Relaxed structures from a DFT study of the reaction O-H* + ZrCp(NMe2)3 → O-Zr(C5H5)(NMe2)2* + HNMe2 (first ligand exchange) on hydroxylated monoclinic ZrO2(-111), with 4.5 bridging OH per nm²

They can include metastable forms and reference structures, such as a clean host or a free molecule. Learned potentials proposed many of the starting structures, and made any amorphous part.

A slab (C11H35N3O78Zr37), relaxed in r2SCAN+rVV10 with the first 45 atoms held:
164
Lattice="11.9703 0 0 -4.9808 11.1149 0 0 0 30" pbc="T T F"
H 0.136 2.003 6.001
H 6.455 5.707 6.001
H 0.808 9.414 6
H 7.439 2.711 6.131
H 1.79 6.416 6.131
H -3.862 10.115 6.135
O -0.314 2.757 6.399
O 6.005 6.461 6.4
O 0.357 10.167 6.4
O 7.946 3.331 6.665
O 2.297 7.037 6.664
O -3.355 10.739 6.665
O 10.665 0.424 7.316
O 5.014 4.129 7.315
O -0.636 7.834 7.316
O 4.149 0.677 7.63
O 8.146 0.699 7.563
Zr 9.684 2.355 7.648
O -1.501 4.382 7.631
O 2.496 4.404 7.561
Zr 4.033 6.059 7.648
O -3.155 8.109 7.562
O 4.819 8.087 7.63
Zr -1.617 9.764 7.648
Zr 3.741 2.632 8.046
Zr -1.91 6.337 8.046
Zr 4.411 10.042 8.046
Zr 6.226 0.108 8.101
Zr 0.575 3.813 8.1
Zr 6.894 7.518 8.101
O 1.751 2.014 8.175
O 8.07 5.719 8.178
O 2.42 9.424 8.178
Zr 0.501 0.4 8.405
Zr 6.821 4.106 8.405
Zr 1.17 7.811 8.405
O 5.89 2.14 8.743
O 0.24 5.845 8.743
O 6.559 9.55 8.743
O -0.659 2.231 9.026
O 5.661 5.936 9.027
O 0.01 9.641 9.027
O 8.57 3.07 9.241
O 2.919 6.775 9.241
O -2.731 10.48 9.241
O 3.797 3.009 9.986
O -1.852 6.72 9.987
O 4.47 10.428 9.985
O 6.681 0.2 10.321
O 1.034 3.899 10.316
O 7.356 7.602 10.313
O 0.244 0.314 10.548
O 6.564 4.021 10.544
O 0.908 7.727 10.55
Zr 5.563 2.031 10.843
Zr -0.088 5.74 10.848
Zr 6.23 9.44 10.84
O 4.245 0.464 11.032
O -1.406 4.171 11.006
O 4.917 7.874 11.008
Zr -0.284 2.34 11.16
Zr 6.036 6.046 11.166
Zr 0.386 9.759 11.201
Zr 8.62 3.556 11.26
Zr 2.967 7.263 11.255
Zr -2.676 10.957 11.274
O 9.743 1.729 11.415
O 4.092 5.433 11.411
O -1.56 9.132 11.432
Zr 8.425 0.164 11.579
Zr 2.777 3.87 11.578
Zr -2.873 7.561 11.577
O 1.783 1.868 11.877
O 8.099 5.58 11.885
O 2.456 9.29 11.862
O 7.302 1.996 12.113
O 1.653 5.699 12.104
O -4.005 9.395 12.109
O 4.547 2.901 12.429
O -1.113 6.585 12.447
O 5.213 10.295 12.436
O -0.23 2.839 13.186
O 6.099 6.539 13.192
O 0.447 10.234 13.23
O 8.996 3.653 13.394
O 3.351 7.357 13.385
O -2.325 11.042 13.441
O 8.107 0.05 13.682
O 2.44 3.759 13.678
O -3.187 7.465 13.69
Zr 1.525 1.772 13.99
Zr 7.845 5.479 14.019
Zr 2.204 9.182 13.996
O 6.591 3.883 14.25
O 0.929 7.573 14.211
O 0.256 0.184 14.278
Zr 7.766 2.079 14.331
Zr 2.107 5.787 14.318
Zr -3.54 9.475 14.302
Zr 4.601 3.261 14.367
Zr -1.053 6.991 14.392
Zr 5.262 10.668 14.375
O 9.839 1.517 14.815
Zr -1.352 3.539 14.776
O 4.186 5.216 14.802
Zr 4.967 7.242 14.78
O 5.848 1.499 14.882
O 0.19 5.196 14.882
O 6.503 8.895 14.853
O -1.49 8.956 14.907
Zr -0.651 10.97 14.934
O 3.317 1.754 15.039
O -2.322 5.467 15.097
O 3.999 9.166 15.112
O 1.142 9.89 15.71
O 0.411 2.565 15.766
O 6.721 6.274 15.759
O 8.64 3.148 16.033
O 2.977 6.848 16.021
O -2.901 10.537 16.128
H 0.911 3.262 16.207
H 1.456 0.145 16.271
H 7.246 6.915 16.251
H 8.169 3.893 16.424
H 2.527 7.613 16.399
H 1.643 10.401 16.351
H -0.749 6.889 16.842
H 4.435 2.38 17.25
H 2.789 1.752 17.34
H -0.289 8.547 17.271
H 9.156 6.005 17.416
N 4.307 0.258 17.462
H 6.359 0.816 17.457
H 6.536 9.303 17.525
H 0.135 0.813 17.555
C -0.827 7.66 17.631
C 3.799 1.614 17.725
N -2.211 7.943 17.961
C 5.648 0.225 18.059
C -2.937 6.722 18.237
H 1.028 10.317 18.174
C 0.366 0.09 18.329
C 7.023 9.834 18.332
Zr -2.312 9.955 18.335
H 7.97 6.921 18.363
H -0.265 7.243 18.48
H 3.804 1.848 18.799
H 5.663 0.67 19.056
H -2.579 6.23 19.155
C 1.038 0.379 19.543
C 7.457 9.285 19.564
H 1.416 1.346 19.845
H 7.343 8.263 19.887
N -1.075 9.736 20.031
H -1.251 7.648 20.253
C -3.902 10.308 20.311
H 4.02 0.701 20.388
C -0.984 8.533 20.827
C -0.769 10.862 20.884
H 0.032 8.387 21.227
H 0.283 10.865 21.207
H -3.468 10.2 21.293
H -1.659 8.571 21.702
H -1.379 10.852 21.805

A slab (C11H35N3O78Zr37), relaxed in r2SCAN+rVV10 with the first 45 atoms held:
164
Lattice="11.9703 0 0 -4.9808 11.1149 0 0 0 30" pbc="T T F"
H 0.136 2.003 6.001
H 6.455 5.707 6.001
H 0.808 9.414 6
H 7.439 2.711 6.131
H 1.79 6.416 6.131
H -3.862 10.115 6.135
O -0.314 2.757 6.399
O 6.005 6.461 6.4
O 0.357 10.167 6.4
O 7.946 3.331 6.665
O 2.297 7.037 6.664
O -3.355 10.739 6.665
O 10.665 0.424 7.316
O 5.014 4.129 7.315
O -0.636 7.834 7.316
O 4.149 0.677 7.63
O 8.146 0.699 7.563
Zr 9.684 2.355 7.648
O -1.501 4.382 7.631
O 2.496 4.404 7.561
Zr 4.033 6.059 7.648
O -3.155 8.109 7.562
O 4.819 8.087 7.63
Zr -1.617 9.764 7.648
Zr 3.741 2.632 8.046
Zr -1.91 6.337 8.046
Zr 4.411 10.042 8.046
Zr 6.226 0.108 8.101
Zr 0.575 3.813 8.1
Zr 6.894 7.518 8.101
O 1.751 2.014 8.175
O 8.07 5.719 8.178
O 2.42 9.424 8.178
Zr 0.501 0.4 8.405
Zr 6.821 4.106 8.405
Zr 1.17 7.811 8.405
O 5.89 2.14 8.743
O 0.24 5.845 8.743
O 6.559 9.55 8.743
O -0.659 2.231 9.026
O 5.661 5.936 9.027
O 0.01 9.641 9.027
O 8.57 3.07 9.241
O 2.919 6.775 9.241
O -2.731 10.48 9.241
O 3.808 3.021 9.986
O -1.836 6.761 9.964
O 4.466 10.432 10.008
O 6.697 0.194 10.333
O 1.041 3.899 10.304
O 7.34 7.63 10.316
O 0.246 0.327 10.547
O 6.553 4.003 10.547
O 0.919 7.732 10.545
Zr -0.091 5.739 10.829
Zr 5.573 2.02 10.852
Zr 6.204 9.469 10.888
O 4.242 0.47 10.991
O -1.406 4.163 10.953
O 4.908 7.876 11.005
Zr 6.04 6.047 11.147
Zr -0.283 2.346 11.156
Zr 8.628 3.544 11.235
Zr 0.402 9.756 11.181
Zr 2.973 7.281 11.274
Zr -2.677 10.98 11.257
O 9.757 1.72 11.432
O -1.549 9.148 11.449
O 4.1 5.441 11.452
Zr -2.887 7.592 11.543
Zr 2.782 3.865 11.564
Zr 8.457 0.128 11.653
O 8.112 5.587 11.792
O 1.776 1.892 11.89
O 2.455 9.293 11.909
O 7.315 1.969 12.135
O 1.664 5.694 12.078
O -3.999 9.438 12.118
O 4.525 2.874 12.448
O -1.195 6.508 12.389
O 5.206 10.269 12.531
O -0.19 2.925 13.174
O 6.142 6.551 13.164
O 0.463 10.35 13.181
O 9.007 3.677 13.34
O -2.323 11.108 13.401
O 3.399 7.397 13.454
O -3.204 7.484 13.648
O 2.472 3.814 13.687
O 8.12 0.031 13.794
O 0.859 7.617 13.814
Zr 7.922 5.469 13.916
Zr 1.524 1.816 14.023
O 6.563 3.921 14.143
Zr 2.154 9.157 14.068
Zr 2.096 5.85 14.242
O 0.254 0.224 14.329
Zr 7.734 2.118 14.303
Zr -1.054 7.025 14.292
Zr -3.527 9.528 14.313
Zr 4.585 3.332 14.374
Zr 5.254 10.731 14.585
Zr -1.344 3.594 14.742
O 9.848 1.626 14.758
Zr 5.117 7.233 14.797
O -1.482 8.952 14.773
Zr -0.664 11.008 14.769
O 5.815 1.578 14.863
O 0.242 5.339 14.927
O 4.119 5.335 14.947
O 6.53 8.907 14.91
O -2.273 5.493 15.038
O 3.313 1.823 15.108
O 3.952 9.1 15.271
O 6.904 6.182 15.627
O 0.403 2.676 15.747
O 1 9.972 15.656
O 8.591 3.29 15.953
O 2.354 7.273 15.997
O -2.621 10.579 16.035
H 7.429 6.813 16.127
H 0.908 3.362 16.198
H 8.133 4.056 16.318
H 1.911 0.222 16.428
H 1.508 7.192 16.449
H 7.892 0.297 16.59
H 1.196 9.581 16.568
N 4.904 10.771 16.974
H 8.983 1.589 17.074
H 11.412 1.096 17.206
C 8.743 0.54 17.251
H 5.165 5.104 17.328
N 4.95 7.201 17.334
H 3.491 5.676 17.397
Zr 3.698 8.97 17.458
H 6.728 8.342 17.617
H 6.909 10.546 17.573
C 11.076 0.157 17.662
C 4.5 5.867 17.75
H 6.91 6.588 17.85
H 0.065 7.826 17.946
C 6.243 7.441 18.002
N 1.678 9.209 18.084
H 6.298 0.18 18.188
H -0.134 10.284 18.234
H 8.397 0.451 18.291
H 1.631 7.111 18.436
C 0.994 7.996 18.521
C 0.913 10.358 18.568
H 10.901 0.342 18.728
H 4.529 5.763 18.839
H 6.128 7.535 19.084
H 5.627 9.458 19.455
H 0.718 8.07 19.578
C 4.584 9.395 19.734
H 0.919 10.394 19.661
H 4.289 7.184 20.047
C 3.948 8.194 20.204
H 9.155 0.411 20.302
C 3.906 10.481 20.381
C 2.91 8.558 21.058
C 2.892 9.966 21.174
H 2.238 7.874 21.559
H 2.2 10.543 21.771

A slab (C11H35N3O78Zr37), relaxed in r2SCAN+rVV10 with the first 45 atoms held:
164
Lattice="11.9703 0 0 -4.9808 11.1149 0 0 0 30" pbc="T T F"
H 0.136 2.003 6.001
H 6.455 5.707 6.001
H 0.808 9.414 6
H 7.439 2.711 6.131
H 1.79 6.416 6.131
H -3.862 10.115 6.135
O -0.314 2.757 6.399
O 6.005 6.461 6.4
O 0.357 10.167 6.4
O 7.946 3.331 6.665
O 2.297 7.037 6.664
O -3.355 10.739 6.665
O 10.665 0.424 7.316
O 5.014 4.129 7.315
O -0.636 7.834 7.316
O 4.149 0.677 7.63
O 8.146 0.699 7.563
Zr 9.684 2.355 7.648
O -1.501 4.382 7.631
O 2.496 4.404 7.561
Zr 4.033 6.059 7.648
O -3.155 8.109 7.562
O 4.819 8.087 7.63
Zr -1.617 9.764 7.648
Zr 3.741 2.632 8.046
Zr -1.91 6.337 8.046
Zr 4.411 10.042 8.046
Zr 6.226 0.108 8.101
Zr 0.575 3.813 8.1
Zr 6.894 7.518 8.101
O 1.751 2.014 8.175
O 8.07 5.719 8.178
O 2.42 9.424 8.178
Zr 0.501 0.4 8.405
Zr 6.821 4.106 8.405
Zr 1.17 7.811 8.405
O 5.89 2.14 8.743
O 0.24 5.845 8.743
O 6.559 9.55 8.743
O -0.659 2.231 9.026
O 5.661 5.936 9.027
O 0.01 9.641 9.027
O 8.57 3.07 9.241
O 2.919 6.775 9.241
O -2.731 10.48 9.241
O 3.797 3.01 9.986
O -1.851 6.72 9.988
O 4.468 10.426 9.986
O 6.682 0.199 10.32
O 1.035 3.901 10.315
O 7.354 7.603 10.315
O 0.243 0.314 10.547
O 6.563 4.021 10.545
O 0.908 7.726 10.549
Zr 5.564 2.032 10.843
Zr -0.087 5.737 10.846
Zr 6.227 9.442 10.841
O 4.246 0.464 11.023
O -1.406 4.172 11.004
O 4.917 7.873 11.011
Zr -0.284 2.34 11.164
Zr 6.036 6.045 11.168
Zr 0.385 9.758 11.194
Zr 8.621 3.557 11.26
Zr 2.967 7.263 11.256
Zr -2.675 10.962 11.27
O 9.743 1.728 11.416
O 4.091 5.433 11.412
O -1.559 9.133 11.432
Zr 8.426 0.162 11.583
Zr 2.777 3.869 11.58
Zr -2.874 7.561 11.577
O 1.783 1.871 11.875
O 8.099 5.581 11.884
O 2.449 9.289 11.869
O 7.304 1.995 12.112
O 1.653 5.701 12.107
O -4 9.398 12.103
O 4.545 2.895 12.431
O -1.112 6.584 12.446
O 5.205 10.29 12.438
O -0.227 2.848 13.183
O 6.098 6.531 13.197
O 0.444 10.248 13.226
O 8.996 3.66 13.393
O 3.349 7.362 13.388
O -2.31 11.054 13.431
O 8.102 0.048 13.687
O 2.44 3.758 13.678
O -3.191 7.462 13.688
Zr 1.526 1.776 13.997
Zr 7.846 5.479 14.023
Zr 2.206 9.184 14.003
O 0.256 0.181 14.232
O 6.591 3.876 14.248
O 0.93 7.579 14.23
Zr 7.77 2.082 14.327
Zr 2.109 5.788 14.32
Zr -3.541 9.485 14.285
Zr 4.6 3.262 14.369
Zr -1.052 6.98 14.384
Zr 5.267 10.67 14.382
O 9.841 1.521 14.792
Zr -1.348 3.546 14.778
O 4.183 5.215 14.795
Zr 4.969 7.247 14.781
O 6.507 8.887 14.827
O 5.848 1.492 14.875
O 0.187 5.203 14.871
O -1.491 8.959 14.868
Zr -0.65 10.974 14.898
O 3.318 1.756 15.058
O -2.326 5.47 15.104
O 3.998 9.168 15.12
O 0.404 2.559 15.746
O 1.119 9.892 15.72
O 6.701 6.249 15.764
O 8.65 3.141 16.031
O 2.992 6.845 16.024
O -2.898 10.558 16.119
H 1.455 0.157 16.32
H 0.907 3.197 16.262
H 1.627 10.434 16.329
H 8.197 3.888 16.438
H 7.208 6.806 16.363
H 2.54 7.607 16.406
H -2.961 7.798 16.679
H 11.049 0.109 17.022
H -0.339 8.315 17.012
H 4.539 2.508 17.197
H 6.782 9.628 17.347
H 6.441 0.878 17.363
H 2.898 1.938 17.48
N 4.383 0.421 17.603
C -2.465 7.973 17.621
C 3.937 1.807 17.796
C -1.083 8.218 17.79
C 6.529 10.585 17.806
C 5.766 0.361 18.066
H -0.109 2.048 18.152
H 1.116 10.444 18.202
N 0.698 0.117 18.383
Zr -2.338 10.407 18.416
H 5.74 10.412 18.555
H 4.027 2.11 18.847
C 0.314 1.404 18.935
C -3.087 8.033 18.892
H 5.902 0.88 19.021
H 7.831 7.897 19.099
C -0.849 8.401 19.172
H 1.174 1.906 19.379
H 0.105 8.622 19.629
H -0.456 1.303 19.716
C -2.079 8.293 19.851
H 4.926 0.003 20.373
N 2.819 0.078 20.356
H -2.232 8.412 20.913
H -4.193 10.991 20.871
C 4.084 0.107 21.054
C 1.754 0.058 21.337
H 4.224 1.046 21.612
H -0.822 10.403 21.792
H 1.695 1.004 21.897
H -3.059 10.378 22.085

A slab (C11H35N3O78Zr37), relaxed in r2SCAN+rVV10 with the first 45 atoms held:
164
Lattice="11.9703 0 0 -4.9808 11.1149 0 0 0 30" pbc="T T F"
H 0.136 2.003 6.001
H 6.455 5.707 6.001
H 0.808 9.414 6
H 7.439 2.71 6.131
H 1.79 6.416 6.131
H -3.862 10.115 6.135
O -0.314 2.757 6.399
O 6.005 6.461 6.4
O 0.357 10.167 6.4
O 7.946 3.331 6.665
O 2.297 7.037 6.664
O -3.355 10.739 6.665
O 10.665 0.424 7.316
O 5.014 4.129 7.315
O -0.636 7.834 7.316
O 4.15 0.677 7.63
O 8.146 0.699 7.563
Zr 9.684 2.355 7.648
O -1.501 4.382 7.631
O 2.496 4.404 7.561
Zr 4.033 6.059 7.648
O -3.154 8.109 7.562
O 4.819 8.087 7.63
Zr -1.617 9.764 7.648
Zr 3.741 2.632 8.046
Zr -1.91 6.337 8.046
Zr 4.411 10.042 8.046
Zr 6.226 0.108 8.101
Zr 0.575 3.813 8.1
Zr 6.894 7.518 8.101
O 1.75 2.014 8.175
O 8.07 5.719 8.178
O 2.42 9.424 8.178
Zr 0.501 0.4 8.405
Zr 6.821 4.106 8.405
Zr 1.17 7.811 8.405
O 5.89 2.14 8.743
O 0.24 5.845 8.743
O 6.559 9.55 8.743
O -0.659 2.231 9.026
O 5.661 5.936 9.027
O 0.01 9.641 9.027
O 8.57 3.07 9.241
O 2.919 6.775 9.241
O -2.731 10.48 9.24
O 3.798 3.01 9.986
O -1.851 6.721 9.988
O 4.468 10.427 9.985
O 6.682 0.199 10.32
O 1.035 3.901 10.315
O 7.355 7.602 10.315
O 0.243 0.314 10.547
O 6.564 4.021 10.545
O 0.908 7.726 10.549
Zr 5.564 2.031 10.843
Zr -0.087 5.737 10.846
Zr 6.228 9.441 10.842
O 4.246 0.464 11.023
O -1.406 4.172 11.003
O 4.917 7.873 11.009
Zr -0.284 2.34 11.164
Zr 6.037 6.045 11.169
Zr 0.385 9.758 11.196
Zr 8.62 3.557 11.26
Zr 2.967 7.263 11.255
Zr -2.675 10.962 11.271
O 9.743 1.728 11.415
O 4.092 5.433 11.412
O -1.559 9.133 11.432
Zr 8.426 0.162 11.581
Zr 2.776 3.868 11.579
Zr -2.874 7.561 11.577
O 1.783 1.87 11.874
O 8.099 5.581 11.885
O 2.451 9.288 11.866
O 7.304 1.994 12.111
O 1.653 5.701 12.106
O -4.001 9.397 12.101
O 4.545 2.896 12.429
O -1.111 6.584 12.448
O 5.205 10.288 12.436
O -0.228 2.847 13.183
O 6.098 6.532 13.198
O 0.449 10.248 13.227
O 8.998 3.658 13.392
O 3.35 7.361 13.388
O -2.315 11.053 13.434
O 8.105 0.048 13.686
O 2.439 3.757 13.677
O -3.191 7.463 13.689
Zr 1.526 1.773 13.995
Zr 7.847 5.477 14.023
Zr 2.207 9.183 14
O 0.252 0.182 14.23
O 6.592 3.875 14.24
O 0.929 7.578 14.229
Zr 7.771 2.081 14.327
Zr 2.109 5.786 14.319
Zr -3.544 9.486 14.285
Zr 4.602 3.261 14.366
Zr -1.053 6.982 14.386
Zr 5.264 10.669 14.38
O 9.84 1.521 14.797
Zr -1.349 3.545 14.778
O 4.182 5.214 14.792
Zr 4.97 7.247 14.781
O 6.503 8.887 14.825
O 5.852 1.494 14.879
O 0.187 5.201 14.871
O -1.49 8.966 14.865
Zr -0.645 10.974 14.909
O 3.32 1.754 15.049
O -2.325 5.469 15.101
O 3.996 9.167 15.12
O 0.406 2.56 15.75
O 1.128 9.888 15.719
O 6.697 6.241 15.764
O 8.649 3.144 16.031
O 2.99 6.843 16.023
O -2.94 10.543 16.13
H 0.91 3.214 16.246
H 1.399 0.13 16.321
H 1.638 10.426 16.33
H 8.197 3.891 16.438
H 7.202 6.769 16.389
H 2.537 7.605 16.401
H -3.043 7.805 16.596
H -0.404 8.245 16.954
H 11.059 0.094 17.077
H 4.476 2.475 17.22
H 6.414 0.876 17.397
H 2.841 1.858 17.422
H 6.726 9.589 17.41
N 4.356 0.366 17.531
C -2.543 7.926 17.544
C -1.154 8.127 17.724
C 3.87 1.735 17.767
C 6.51 10.557 17.866
C 5.721 0.328 18.058
H -0.002 2.009 18.164
H 1.091 10.417 18.185
N 0.703 0.043 18.444
Zr -2.348 10.325 18.411
H 5.712 10.419 18.614
H 3.922 1.993 18.834
C -3.164 7.946 18.815
H 5.793 0.826 19.031
C 0.381 1.361 18.964
H 7.751 7.828 19.016
C -0.919 8.24 19.113
H 1.26 1.831 19.406
H 0.041 8.41 19.577
H -0.399 1.315 19.741
C -2.153 8.14 19.785
H 0.015 10.676 20.337
N -2.065 11.041 20.364
H -2.305 8.218 20.85
H -4.089 11.101 20.937
C -0.787 10.919 21.032
C 1.884 0.048 21.374
H 4.479 0.734 21.548
H -0.807 10.124 21.798
H 1.962 0.996 21.928
H -3.01 10.356 22.122

A slab (C9H28N2O78Zr37), relaxed in r2SCAN+rVV10 with the first 45 atoms held:
154
Lattice="11.9703 0 0 -4.9808 11.1149 0 0 0 30" pbc="T T F"
H 0.136 2.003 6.001
H 6.455 5.707 6.001
H 0.808 9.414 6
H 7.439 2.711 6.131
H 1.79 6.416 6.131
H -3.862 10.115 6.135
O -0.314 2.757 6.399
O 6.005 6.461 6.4
O 0.357 10.167 6.4
O 7.946 3.331 6.665
O 2.297 7.037 6.664
O -3.355 10.739 6.665
O 10.665 0.424 7.316
O 5.014 4.129 7.315
O -0.636 7.834 7.316
O 4.149 0.677 7.63
O 8.146 0.699 7.563
Zr 9.684 2.355 7.648
O -1.501 4.382 7.631
O 2.496 4.404 7.561
Zr 4.033 6.059 7.648
O -3.155 8.109 7.562
O 4.819 8.087 7.63
Zr -1.617 9.764 7.648
Zr 3.741 2.632 8.046
Zr -1.91 6.337 8.046
Zr 4.411 10.042 8.046
Zr 6.226 0.108 8.101
Zr 0.575 3.813 8.1
Zr 6.894 7.518 8.101
O 1.751 2.014 8.175
O 8.07 5.719 8.178
O 2.42 9.424 8.178
Zr 0.501 0.4 8.405
Zr 6.821 4.106 8.405
Zr 1.17 7.811 8.405
O 5.89 2.14 8.743
O 0.24 5.845 8.743
O 6.559 9.55 8.743
O -0.659 2.231 9.026
O 5.661 5.936 9.027
O 0.01 9.641 9.027
O 8.57 3.07 9.241
O 2.919 6.775 9.241
O -2.731 10.48 9.241
O 3.794 3.021 9.97
O -1.858 6.712 9.992
O 4.473 10.439 10.001
O 6.689 0.178 10.314
O 1.023 3.899 10.298
O 7.356 7.604 10.342
O 0.245 0.313 10.542
O 6.566 4.025 10.542
O 0.918 7.734 10.549
Zr 5.57 2.021 10.834
Zr -0.096 5.737 10.841
Zr 6.205 9.461 10.899
O 4.249 0.462 11.018
O -1.404 4.166 11.04
O 4.911 7.878 11.005
Zr -0.271 2.329 11.133
Zr 6.042 6.043 11.169
Zr 0.4 9.756 11.167
Zr -2.674 10.958 11.25
Zr 8.615 3.54 11.274
Zr 2.971 7.27 11.256
O 9.764 1.736 11.441
O 4.09 5.441 11.409
O -1.562 9.13 11.407
Zr 8.469 0.152 11.628
Zr 2.773 3.875 11.552
Zr -2.879 7.567 11.593
O 1.778 1.876 11.862
O 8.108 5.554 11.912
O 2.47 9.306 11.902
O 7.307 1.979 12.051
O 1.639 5.696 12.093
O -3.988 9.415 12.136
O 4.504 2.904 12.391
O -1.113 6.58 12.451
O 5.236 10.312 12.508
O -0.209 2.831 13.177
O 6.099 6.573 13.183
O 0.444 10.194 13.192
O 3.32 7.339 13.374
O -2.301 11.084 13.393
O 8.978 3.6 13.497
O 2.438 3.76 13.666
O -3.217 7.447 13.703
O 8.189 0.125 13.774
Zr 1.566 1.767 14.004
Zr 7.83 5.479 14.043
Zr 2.177 9.187 14.021
O 6.528 3.917 14.16
O 0.264 0.21 14.313
Zr 7.641 2.094 14.343
Zr 4.547 3.273 14.328
Zr 2.14 5.806 14.305
O 0.931 7.583 14.274
Zr -3.536 9.503 14.318
Zr -1.067 6.973 14.384
O 5.688 1.462 14.562
Zr 5.274 10.707 14.6
Zr -1.207 3.603 14.708
O 4.174 5.244 14.777
Zr 4.973 7.254 14.763
O -1.472 8.912 14.766
Zr -0.672 10.968 14.783
O 0.198 5.205 14.857
O 6.522 8.923 14.877
O 3.99 9.127 15.014
O -2.329 5.426 15.131
O 9.846 1.692 15.227
O 3.289 1.794 15.154
O 0.505 2.623 15.728
O 1.102 10.026 15.741
O 6.698 6.282 15.755
O 2.978 6.845 16.029
O -2.556 10.555 16.022
H 1.052 3.254 16.207
O 7.629 2.45 16.288
H 7.203 6.899 16.295
H 2.014 0.214 16.421
H 2.501 7.584 16.423
H 1.619 10.496 16.419
H 0.055 0.726 16.969
N 5.235 10.745 17.03
H 5.8 1.473 17.217
H -1.134 4.462 17.158
H 5.374 8.64 17.221
H 7.247 10.088 17.172
Zr 9.02 1.587 17.325
C 6.63 10.952 17.447
H 3.751 9.312 17.497
C 4.813 9.491 17.645
C -1.615 3.79 17.859
H 8.29 4.614 17.954
H 5.33 0.086 18.244
N 7.401 0.534 18.197
C 6.008 0.95 18.15
C 9.038 3.948 18.356
H 0.037 2.434 18.486
H 6.715 11.067 18.539
C -0.977 2.776 18.617
H 5.028 9.478 18.722
H 5.761 1.632 18.981
C 8.855 3.02 19.399
C 2.652 10.944 19.446
H 2.145 9.968 19.471
C 10.07 2.295 19.562
H 3.714 10.761 19.615
H 7.948 2.875 19.966
H 7.258 0.41 20.305
H 10.25 1.512 20.284

A slab (C9H28N2O78Zr37), relaxed in r2SCAN+rVV10 with the first 45 atoms held:
154
Lattice="11.9703 0 0 -4.9808 11.1149 0 0 0 30" pbc="T T F"
H 0.136 2.003 6.001
H 6.455 5.707 6.001
H 0.808 9.414 6
H 7.439 2.711 6.131
H 1.79 6.416 6.131
H -3.862 10.115 6.135
O -0.314 2.757 6.399
O 6.005 6.461 6.4
O 0.357 10.167 6.4
O 7.946 3.331 6.665
O 2.297 7.037 6.664
O -3.355 10.739 6.665
O 10.665 0.424 7.316
O 5.014 4.129 7.315
O -0.636 7.834 7.316
O 4.149 0.677 7.63
O 8.146 0.699 7.563
Zr 9.684 2.355 7.648
O -1.501 4.382 7.631
O 2.496 4.404 7.561
Zr 4.033 6.059 7.648
O -3.155 8.109 7.562
O 4.819 8.087 7.63
Zr -1.617 9.764 7.648
Zr 3.741 2.632 8.046
Zr -1.91 6.337 8.046
Zr 4.411 10.042 8.046
Zr 6.226 0.108 8.101
Zr 0.575 3.813 8.1
Zr 6.894 7.518 8.101
O 1.751 2.014 8.175
O 8.07 5.719 8.178
O 2.42 9.424 8.178
Zr 0.501 0.4 8.405
Zr 6.821 4.106 8.405
Zr 1.17 7.811 8.405
O 5.89 2.14 8.743
O 0.24 5.845 8.743
O 6.559 9.55 8.743
O -0.659 2.231 9.026
O 5.661 5.936 9.027
O 0.01 9.641 9.027
O 8.57 3.07 9.241
O 2.919 6.775 9.241
O -2.731 10.48 9.241
O 3.786 2.98 9.996
O -1.848 6.715 9.99
O 4.457 10.422 9.978
O 6.67 0.201 10.315
O 1.039 3.882 10.335
O 7.348 7.588 10.304
O 0.25 0.32 10.54
O 6.566 4.021 10.543
O 0.912 7.724 10.545
Zr 5.558 2.028 10.842
Zr 6.227 9.439 10.84
Zr -0.09 5.74 10.86
O -1.394 4.174 11.033
O 4.921 7.877 11.046
O 4.247 0.457 11.089
Zr -0.28 2.327 11.172
Zr 6.04 6.036 11.166
Zr 2.97 7.257 11.248
Zr 0.397 9.747 11.178
Zr 8.622 3.567 11.257
Zr -2.684 10.931 11.292
O 9.73 1.75 11.386
O 4.075 5.422 11.387
O -1.55 9.13 11.429
Zr 8.426 0.178 11.569
Zr 2.775 3.853 11.598
Zr -2.872 7.566 11.572
O 1.787 1.819 11.938
O 8.113 5.591 11.89
O 2.461 9.289 11.859
O 7.298 2.005 12.114
O 1.654 5.7 12.113
O -4.009 9.388 12.062
O 4.568 2.921 12.437
O 5.229 10.402 12.396
O -1.084 6.618 12.459
O -0.245 2.755 13.205
O 6.068 6.415 13.184
O 0.439 10.171 13.223
O 8.98 3.665 13.394
O 3.331 7.357 13.385
O -2.378 10.951 13.564
O 8.087 0.043 13.668
O 2.421 3.737 13.687
O -3.138 7.481 13.68
Zr 7.823 5.491 14.033
Zr 2.207 9.171 14.004
Zr 1.489 1.728 14.059
Zr 7.795 2.093 14.322
Zr 2.104 5.776 14.305
O 0.921 7.586 14.289
Zr 4.601 3.266 14.373
O 6.604 3.883 14.351
Zr -1.059 7.002 14.42
O 6.313 8.816 14.409
Zr -3.671 9.385 14.398
Zr 5.219 10.653 14.355
O 0.257 0.124 14.547
O 9.817 1.526 14.771
Zr -1.358 3.551 14.784
O 0.165 5.195 14.796
O 4.169 5.198 14.789
Zr 4.95 7.24 14.769
O 5.859 1.49 14.863
Zr -0.571 11.007 14.851
O 3.331 1.742 15.033
O -2.321 5.48 15.099
O -1.483 9.008 15.193
O 3.962 9.189 15.16
O 6.75 6.416 15.733
O 1.206 9.982 15.727
O 0.381 2.621 15.769
O 8.697 3.151 16.043
O 2.985 6.827 16.013
H 7.262 7.155 16.125
H 1.755 10.582 16.24
H 0.888 3.241 16.305
O -3.767 8.807 16.336
H 8.236 3.903 16.431
H 2.543 7.595 16.391
H -0.176 6.362 16.574
H 1.902 0.799 17.031
N -1.137 11.029 17.208
H 3.207 1.941 17.356
C -0.574 6.918 17.415
Zr -2.167 9.009 17.437
C 2.839 0.932 17.577
H 6.923 10.064 17.636
H 5.467 1.148 17.821
H -2.503 5.879 17.826
H 1.077 8.334 17.86
H 0.77 10.517 18
C 5.001 0.184 18.076
C -1.749 6.587 18.138
C 0.144 7.882 18.155
H 2.609 0.873 18.645
C 7.224 10.298 18.656
H 0.206 0.277 18.786
N -3.427 9.756 18.942
H 4.692 0.246 19.128
C -1.744 7.344 19.329
C -0.573 8.142 19.337
H 6.477 9.879 19.346
H -2.511 7.329 20.086
H -0.277 8.836 20.108
C -3.151 9.996 20.344
H -2.16 9.656 20.635
H -3.212 11.069 20.588
H -3.889 9.493 20.989
